Relaxed structures from a DFT study of the reaction BH3(g) → BH2* + H* (dissociative adsorption) at the two atoms of one dimer (bare Ge and bare Ge) on clean Ge(001)-2×1, strained by +1.5% in its plane

They can include metastable forms and reference structures, such as a clean host or a free molecule. Learned potentials proposed many of the starting structures, and made any amorphous part.

A slab (BGe112H35), relaxed in r2SCAN+rVV10 with the first 64 atoms held:
148
Lattice="16.241 0 0 0 16.241 0 0 0 25" pbc="T T F"
H 2.03 0.848 6
H 6.09 0.848 6
H 10.151 0.848 6
H 14.211 0.848 6
H 2.03 3.212 6
H 6.09 3.212 6
H 10.151 3.212 6
H 14.211 3.212 6
H 2.03 4.908 6
H 6.09 4.908 6
H 10.151 4.908 6
H 14.211 4.908 6
H 2.03 7.272 6
H 6.09 7.272 6
H 10.151 7.272 6
H 14.211 7.272 6
H 2.03 8.969 6
H 6.09 8.969 6
H 10.151 8.969 6
H 14.211 8.969 6
H 2.03 11.333 6
H 6.09 11.333 6
H 10.151 11.333 6
H 14.211 11.333 6
H 2.03 13.029 6
H 6.09 13.029 6
H 10.151 13.029 6
H 14.211 13.029 6
H 2.03 15.393 6
H 6.09 15.393 6
H 10.151 15.393 6
H 14.211 15.393 6
Ge 2.03 2.03 6.987
Ge 6.09 2.03 6.987
Ge 10.151 2.03 6.987
Ge 14.211 2.03 6.987
Ge 2.03 6.09 6.987
Ge 6.09 6.09 6.987
Ge 10.151 6.09 6.987
Ge 14.211 6.09 6.987
Ge 2.03 10.151 6.987
Ge 6.09 10.151 6.987
Ge 10.151 10.151 6.987
Ge 14.211 10.151 6.987
Ge 2.03 14.211 6.987
Ge 6.09 14.211 6.987
Ge 10.151 14.211 6.987
Ge 14.211 14.211 6.987
Ge 0 2.03 8.387
Ge 4.06 2.03 8.387
Ge 8.12 2.03 8.387
Ge 12.181 2.03 8.387
Ge 0 6.09 8.387
Ge 4.06 6.09 8.387
Ge 8.12 6.09 8.387
Ge 12.181 6.09 8.387
Ge 0 10.151 8.387
Ge 4.06 10.151 8.387
Ge 8.12 10.151 8.387
Ge 12.181 10.151 8.387
Ge 0 14.211 8.387
Ge 4.06 14.211 8.387
Ge 8.12 14.211 8.387
Ge 12.181 14.211 8.387
Ge 4.125 0 9.778
Ge 8.111 0 9.787
Ge 12.244 0 9.78
Ge 16.228 0 9.785
Ge 4.075 4.06 9.784
Ge 8.056 4.057 9.774
Ge 12.198 4.054 9.773
Ge 16.179 4.06 9.778
Ge 4.128 8.12 9.785
Ge 8.109 8.121 9.787
Ge 12.224 8.12 9.786
Ge 16.228 8.121 9.786
Ge 4.075 12.18 9.784
Ge 8.056 12.185 9.774
Ge 12.199 12.187 9.773
Ge 16.179 12.181 9.778
Ge 2.067 0.001 11.08
Ge 10.19 -0.001 11.091
Ge 10.124 4.045 11.058
Ge 1.994 4.06 11.081
Ge 2.067 8.121 11.084
Ge 10.172 8.12 11.11
Ge 1.994 12.18 11.082
Ge 10.124 12.193 11.057
Ge 6.119 0 11.276
Ge 14.237 0.001 11.279
Ge 6.064 4.062 11.277
Ge 14.181 4.056 11.27
Ge 6.126 8.121 11.289
Ge 14.227 8.121 11.27
Ge 6.064 12.18 11.277
Ge 14.181 12.186 11.27
Ge 10.116 6.05 12.43
Ge 10.115 10.19 12.431
Ge 10.146 14.203 12.45
Ge 2.029 2.03 12.453
Ge 10.146 2.034 12.453
Ge 2.029 6.089 12.455
Ge 2.029 10.152 12.457
Ge 2.03 14.211 12.451
Ge 6.087 2.031 12.723
Ge 14.21 2.032 12.728
Ge 6.101 6.084 12.74
Ge 14.217 6.088 12.716
Ge 6.101 10.158 12.738
Ge 14.216 10.154 12.715
Ge 6.087 14.211 12.725
Ge 14.21 14.211 12.73
Ge 3.962 1.908 14.042
Ge 12.08 1.897 14.045
Ge 0.096 2.154 14.043
Ge 8.211 2.156 14.042
Ge 8.243 5.921 14.036
Ge 0.096 5.963 14.046
Ge 12.065 6.117 13.989
Ge 3.965 6.215 14.045
Ge 3.967 10.029 14.045
Ge 12.065 10.128 13.989
Ge 0.094 10.276 14.047
Ge 8.241 10.32 14.036
Ge 0.098 14.085 14.042
Ge 8.214 14.085 14.04
Ge 3.961 14.336 14.042
Ge 12.08 14.348 14.043
Ge 0.995 -0.001 14.813
Ge 9.117 0.001 14.802
Ge 3.064 4.062 14.816
Ge 0.993 8.12 14.815
Ge 3.064 12.182 14.815
Ge 11.143 4.012 14.86
Ge 8.982 8.121 14.899
Ge 11.145 12.233 14.862
Ge 11.449 8.122 15.276
Ge 3.396 0.002 15.627
Ge 11.514 0.002 15.629
Ge 0.661 4.057 15.632
Ge 3.394 8.122 15.63
Ge 0.662 12.183 15.631
Ge 8.744 4.041 15.66
Ge 8.742 12.2 15.663
H 8.884 8.119 16.61
B 10.209 8.123 16.979
H 10.268 7.078 17.557
H 10.263 9.173 17.551

A slab (BGe112H35), relaxed in r2SCAN+rVV10 with the first 64 atoms held:
148
Lattice="16.241 0 0 0 16.241 0 0 0 25" pbc="T T F"
H 2.03 0.848 6
H 6.09 0.848 6
H 10.151 0.848 6
H 14.211 0.848 6
H 2.03 3.212 6
H 6.09 3.212 6
H 10.151 3.212 6
H 14.211 3.212 6
H 2.03 4.908 6
H 6.09 4.908 6
H 10.151 4.908 6
H 14.211 4.908 6
H 2.03 7.272 6
H 6.09 7.272 6
H 10.151 7.272 6
H 14.211 7.272 6
H 2.03 8.969 6
H 6.09 8.969 6
H 10.151 8.969 6
H 14.211 8.969 6
H 2.03 11.333 6
H 6.09 11.333 6
H 10.151 11.333 6
H 14.211 11.333 6
H 2.03 13.029 6
H 6.09 13.029 6
H 10.151 13.029 6
H 14.211 13.029 6
H 2.03 15.393 6
H 6.09 15.393 6
H 10.151 15.393 6
H 14.211 15.393 6
Ge 2.03 2.03 6.987
Ge 6.09 2.03 6.987
Ge 10.151 2.03 6.987
Ge 14.211 2.03 6.987
Ge 2.03 6.09 6.987
Ge 6.09 6.09 6.987
Ge 10.151 6.09 6.987
Ge 14.211 6.09 6.987
Ge 2.03 10.151 6.987
Ge 6.09 10.151 6.987
Ge 10.151 10.151 6.987
Ge 14.211 10.151 6.987
Ge 2.03 14.211 6.987
Ge 6.09 14.211 6.987
Ge 10.151 14.211 6.987
Ge 14.211 14.211 6.987
Ge 0 2.03 8.387
Ge 4.06 2.03 8.387
Ge 8.12 2.03 8.387
Ge 12.181 2.03 8.387
Ge 0 6.09 8.387
Ge 4.06 6.09 8.387
Ge 8.12 6.09 8.387
Ge 12.181 6.09 8.387
Ge 0 10.151 8.387
Ge 4.06 10.151 8.387
Ge 8.12 10.151 8.387
Ge 12.181 10.151 8.387
Ge 0 14.211 8.387
Ge 4.06 14.211 8.387
Ge 8.12 14.211 8.387
Ge 12.181 14.211 8.387
Ge 4.124 0 9.777
Ge 8.11 0 9.785
Ge 12.243 0 9.78
Ge 16.228 0 9.786
Ge 4.079 4.061 9.784
Ge 8.059 4.056 9.776
Ge 12.195 4.054 9.775
Ge 16.184 4.059 9.775
Ge 4.129 8.12 9.782
Ge 8.107 8.12 9.788
Ge 12.216 8.12 9.786
Ge 16.228 8.121 9.788
Ge 4.079 12.18 9.785
Ge 8.059 12.185 9.775
Ge 12.196 12.186 9.774
Ge 16.183 12.183 9.775
Ge 2.068 0.001 11.081
Ge 10.189 -0.001 11.089
Ge 10.122 4.045 11.068
Ge 1.998 4.061 11.079
Ge 2.069 8.122 11.084
Ge 10.169 8.12 11.118
Ge 1.998 12.182 11.08
Ge 10.123 12.193 11.066
Ge 6.117 0 11.273
Ge 14.236 0.001 11.28
Ge 14.185 4.049 11.264
Ge 6.068 4.067 11.28
Ge 6.121 8.121 11.288
Ge 14.221 8.122 11.266
Ge 6.068 12.175 11.28
Ge 14.185 12.194 11.264
Ge 10.105 6.052 12.44
Ge 10.105 10.188 12.44
Ge 2.03 2.032 12.451
Ge 10.144 2.03 12.454
Ge 2.033 6.089 12.453
Ge 2.034 10.154 12.454
Ge 2.03 14.211 12.451
Ge 10.144 14.207 12.45
Ge 6.085 2.03 12.719
Ge 14.212 2.031 12.731
Ge 6.112 6.087 12.742
Ge 14.236 6.083 12.703
Ge 6.112 10.155 12.74
Ge 14.235 10.159 12.702
Ge 6.087 14.212 12.72
Ge 14.212 14.212 12.732
Ge 3.963 1.91 14.04
Ge 12.08 1.881 14.047
Ge 0.099 2.153 14.044
Ge 8.205 2.156 14.042
Ge 0.105 5.959 14.048
Ge 12.087 6.031 13.988
Ge 3.972 6.216 14.039
Ge 3.974 10.028 14.038
Ge 12.086 10.214 13.988
Ge 0.104 10.277 14.047
Ge 0.1 14.083 14.045
Ge 8.209 14.087 14.038
Ge 3.963 14.335 14.04
Ge 12.079 14.364 14.045
Ge 8.243 6.003 14.053
Ge 8.242 10.238 14.053
Ge 9.113 0.002 14.805
Ge 3.068 4.065 14.816
Ge 0.999 8.118 14.813
Ge 3.069 12.179 14.815
Ge 0.999 16.238 14.812
Ge 11.092 3.97 14.854
Ge 11.144 8.122 14.887
Ge 11.093 12.276 14.855
Ge 8.708 8.121 15.255
Ge 3.399 0.002 15.624
Ge 11.51 0.002 15.638
Ge 0.665 4.054 15.636
Ge 8.708 4.065 15.631
Ge 3.399 8.123 15.622
Ge 0.665 12.182 15.635
Ge 8.707 12.178 15.632
H 11.326 8.118 16.599
B 9.999 8.123 16.953
H 9.954 7.079 17.536
H 9.957 9.172 17.528

A slab (BGe112H35), relaxed in r2SCAN+rVV10 with the first 64 atoms held:
148
Lattice="16.241 0 0 0 16.241 0 0 0 25" pbc="T T F"
H 2.03 0.848 6
H 6.09 0.848 6
H 10.151 0.848 6
H 14.211 0.848 6
H 2.03 3.212 6
H 6.09 3.212 6
H 10.151 3.212 6
H 14.211 3.212 6
H 2.03 4.908 6
H 6.09 4.908 6
H 10.151 4.908 6
H 14.211 4.908 6
H 2.03 7.272 6
H 6.09 7.272 6
H 10.151 7.272 6
H 14.211 7.272 6
H 2.03 8.969 6
H 6.09 8.969 6
H 10.151 8.969 6
H 14.211 8.969 6
H 2.03 11.333 6
H 6.09 11.333 6
H 10.151 11.333 6
H 14.211 11.333 6
H 2.03 13.029 6
H 6.09 13.029 6
H 10.151 13.029 6
H 14.211 13.029 6
H 2.03 15.393 6
H 6.09 15.393 6
H 10.151 15.393 6
H 14.211 15.393 6
Ge 2.03 2.03 6.987
Ge 6.09 2.03 6.987
Ge 10.151 2.03 6.987
Ge 14.211 2.03 6.987
Ge 2.03 6.09 6.987
Ge 6.09 6.09 6.987
Ge 10.151 6.09 6.987
Ge 14.211 6.09 6.987
Ge 2.03 10.151 6.987
Ge 6.09 10.151 6.987
Ge 10.151 10.151 6.987
Ge 14.211 10.151 6.987
Ge 2.03 14.211 6.987
Ge 6.09 14.211 6.987
Ge 10.151 14.211 6.987
Ge 14.211 14.211 6.987
Ge 0 2.03 8.387
Ge 4.06 2.03 8.387
Ge 8.12 2.03 8.387
Ge 12.181 2.03 8.387
Ge 0 6.09 8.387
Ge 4.06 6.09 8.387
Ge 8.12 6.09 8.387
Ge 12.181 6.09 8.387
Ge 0 10.151 8.387
Ge 4.06 10.151 8.387
Ge 8.12 10.151 8.387
Ge 12.181 10.151 8.387
Ge 0 14.211 8.387
Ge 4.06 14.211 8.387
Ge 8.12 14.211 8.387
Ge 12.181 14.211 8.387
Ge 4.126 0 9.778
Ge 8.11 0 9.787
Ge 12.247 0 9.78
Ge 16.23 0 9.784
Ge 4.071 4.059 9.783
Ge 8.055 4.061 9.78
Ge 12.193 4.061 9.786
Ge 16.179 4.059 9.775
Ge 4.123 8.12 9.778
Ge 8.102 8.121 9.782
Ge 12.246 8.12 9.777
Ge 16.23 8.121 9.783
Ge 4.071 12.181 9.783
Ge 8.054 12.181 9.779
Ge 12.193 12.179 9.786
Ge 16.179 12.183 9.775
Ge 2.069 0.001 11.08
Ge 10.192 -0.001 11.086
Ge 1.993 4.06 11.081
Ge 10.111 4.061 11.085
Ge 2.067 8.121 11.083
Ge 10.183 8.12 11.072
Ge 1.993 12.18 11.081
Ge 10.111 12.178 11.083
Ge 6.119 0 11.277
Ge 14.241 0 11.278
Ge 6.059 4.059 11.275
Ge 14.188 4.056 11.27
Ge 6.115 8.121 11.277
Ge 14.241 8.121 11.273
Ge 6.059 12.183 11.275
Ge 14.188 12.186 11.27
Ge 10.149 10.14 12.45
Ge 2.031 2.031 12.453
Ge 10.152 2.032 12.462
Ge 2.027 6.09 12.453
Ge 10.151 6.1 12.451
Ge 2.027 10.151 12.456
Ge 2.031 14.211 12.451
Ge 10.152 14.206 12.459
Ge 6.089 2.03 12.726
Ge 14.215 2.031 12.726
Ge 6.081 6.088 12.724
Ge 14.225 6.084 12.713
Ge 6.081 10.153 12.722
Ge 14.225 10.157 12.71
Ge 6.09 14.212 12.728
Ge 14.215 14.211 12.728
Ge 3.964 1.907 14.042
Ge 12.091 1.904 14.048
Ge 0.099 2.154 14.043
Ge 8.213 2.154 14.046
Ge 0.098 5.963 14.044
Ge 8.207 5.961 14.037
Ge 3.958 6.217 14.042
Ge 12.102 6.174 14.013
Ge 3.96 10.028 14.042
Ge 12.101 10.071 14.009
Ge 0.096 10.276 14.045
Ge 8.206 10.281 14.036
Ge 0.1 14.084 14.042
Ge 8.216 14.087 14.044
Ge 3.963 14.336 14.042
Ge 12.09 14.339 14.047
Ge 0.997 -0.001 14.812
Ge 9.116 0.001 14.813
Ge 11.185 4.049 14.826
Ge 3.063 4.061 14.813
Ge 0.985 8.12 14.821
Ge 9.046 8.122 14.826
Ge 3.063 12.183 14.813
Ge 11.186 12.194 14.827
Ge 11.502 8.125 15.461
Ge 3.398 0.001 15.628
Ge 11.518 0.001 15.63
Ge 0.661 4.059 15.633
Ge 8.777 4.062 15.635
Ge 3.394 8.122 15.632
Ge 0.661 12.18 15.633
Ge 8.777 12.179 15.636
H 13.43 8.176 17.155
B 12.242 8.167 17.409
H 11.804 9.203 17.848
H 11.829 7.148 17.908
